Relaxed crystal structures

Rb2NaMnF6 (I4/mmm), relaxed in PBE:
{"group": "I4/mmm", "cell": {"a": 5.998, "c": 8.922}, "sites": [["Rb", "4d", 0, 0.5, 0.25], ["Na", "2a", 0, 0, 0], ["Mn", "2b", 0, 0, 0.5], ["F", "4e", 0, 0, 0.2584], ["F", "8h", 0.278, 0.278, 0]]}

RbMnF4 (P4/mbm), relaxed in PBE:
{"group": "P4/mbm", "cell": {"a": 5.661, "c": 6.381}, "sites": [["Rb", "2b", 0, 0, 0.5], ["Mn", "2d", 0, 0.5, 0], ["F", "4g", 0.2348, 0.7348, 0], ["F", "4f", 0, 0.5, 0.2912]]}

RbNiCrF6 (F-43m), relaxed in PBE:
{"group": "F-43m", "cell": {"a": 8.005}, "sites": [["Rb", "4c", 0.25, 0.25, 0.25], ["Cr", "4a", 0, 0, 0], ["Ni", "4b", 0.5, 0.5, 0.5], ["F", "24f", 0.2439, 0, 0]]}

RbMnCrF6 (P42/mmc), relaxed in PBE:
{"group": "P4_2/mmc", "cell": {"a": 5.767, "c": 8.232}, "sites": [["Rb", "2e", 0, 0, 0.25], ["Cr", "2c", 0, 0.5, 0], ["Mn", "2d", 0, 0.5, 0.5], ["F", "4i", 0, 0.5, 0.2386], ["F", "8q", 0.235, 0.2545, 0]]}

RbPdCrF6 (F-43m), relaxed in PBE:
{"group": "F-43m", "cell": {"a": 8.299}, "sites": [["Rb", "4c", 0.25, 0.25, 0.25], ["Cr", "4a", 0, 0, 0], ["Pd", "4b", 0.5, 0.5, 0.5], ["F", "24f", 0.2331, 0, 0]]}

Rb2MnVF6 (Fm-3m), relaxed in PBE:
{"group": "Fm-3m", "cell": {"a": 8.51}, "sites": [["Rb", "8c", 0.25, 0.25, 0.25], ["V", "4a", 0, 0, 0], ["Mn", "4b", 0.5, 0.5, 0.5], ["F", "24e", 0.247, 0, 0]]}
